Relaxed structures from a DFT study of gaseous ScCl3(OMe2); name: trichloro(dimethyl ether)scandium

They can include metastable forms and fragments. An ion may have rearranged or come apart. Learned potentials proposed many of the starting structures.

The neutral form of ScCl3(OMe2) (2 C, 3 Cl, 6 H, 1 O and 1 Sc atoms, singlet), relaxed in ωB97X-D3(BJ):
13
pbc="F F F"
Sc -0.717 -0.701 1.603
Cl -0.792 -2.983 1.344
Cl -2.673 0.433 2.008
Cl 1.17 0.147 2.609
C -0.252 1.371 -0.612
O -0.208 -0.045 -0.357
C 0.878 -0.713 -1.026
H 0.672 1.842 -0.242
H -0.368 1.537 -1.693
H -1.122 1.769 -0.075
H 1.838 -0.31 -0.667
H 0.799 -1.781 -0.782
H 0.774 -0.567 -2.111

The cation of ScCl3(OMe2) (2 C, 3 Cl, 6 H, 1 O and 1 Sc atoms, charge +1, doublet), relaxed in ωB97X-D3(BJ):
13
pbc="F F F"
Sc -0.811 -0.746 1.436
Cl -0.907 -2.97 1.414
Cl -2.59 0.68 2.117
Cl -0.262 0.576 3.338
C 0.313 1.386 -0.463
O 0.129 -0.044 -0.257
C 0.673 -0.867 -1.332
H 1.389 1.602 -0.52
H -0.2 1.681 -1.389
H -0.132 1.904 0.398
H 1.755 -0.684 -1.402
H 0.477 -1.915 -1.071
H 0.166 -0.602 -2.27

The anion of ScCl3(OMe2) (2 C, 3 Cl, 6 H, 1 O and 1 Sc atoms, charge -1, doublet), relaxed in ωB97X-D3(BJ):
13
pbc="F F F"
Sc -1.055 -0.459 1.659
Cl -1.367 -2.777 0.908
Cl -3.003 0.502 2.728
Cl 1.021 0.671 2.366
C -0.06 1.274 -0.835
O -0.172 -0.095 -0.48
C 0.983 -0.849 -0.833
H 0.802 1.738 -0.326
H 0.04 1.374 -1.932
H -0.983 1.77 -0.5
H 1.863 -0.475 -0.282
H 0.775 -1.889 -0.55
H 1.157 -0.782 -1.922

The neutral form of ScCl2(OMe2) (2 C, 2 Cl, 6 H, 1 O and 1 Sc atoms, doublet), relaxed in ωB97X-D3(BJ):
12
pbc="F F F"
Sc -1.942 0.845 -0.212
Cl -1.782 3.041 0.619
Cl -3.294 -0.837 -1.151
C 1.139 0.697 0.573
O 0.031 -0.01 -0.004
C 0.355 -1.346 -0.416
H 0.781 1.689 0.846
H 1.488 0.164 1.461
H 1.943 0.774 -0.162
H -0.551 -1.785 -0.83
H 1.14 -1.311 -1.175
H 0.692 -1.922 0.45

The cation of ScCl2(OMe2) (2 C, 2 Cl, 6 H, 1 O and 1 Sc atoms, charge +1, singlet), relaxed in ωB97X-D3(BJ):
12
pbc="F F F"
Sc 0.977 0.232 1.759
Cl 3.099 0.843 1.479
Cl -0.367 0.896 3.405
C 0.67 -0.24 -1.298
O -0.009 -0.132 -0.01
C -1.464 -0.194 -0.123
H 1.74 -0.162 -1.111
H 0.425 -1.206 -1.739
H 0.336 0.58 -1.935
H -1.796 0.626 -0.76
H -1.737 -1.159 -0.549
H -1.874 -0.085 0.88

The anion of ScCl2(OMe2) (2 C, 2 Cl, 6 H, 1 O and 1 Sc atoms, charge -1, singlet), relaxed in ωB97X-D3(BJ):
12
pbc="F F F"
Sc -1.139 1.723 0.567
Cl -2.42 3.666 0.036
Cl -2.414 -0.338 0.882
C 1.037 -0.557 0.956
O 0.523 0.251 -0.097
C 0.277 -0.497 -1.279
H 1.165 0.098 1.821
H 0.328 -1.355 1.198
H 2.007 -0.975 0.659
H -0.107 0.202 -2.022
H 1.214 -0.946 -1.633
H -0.472 -1.271 -1.088
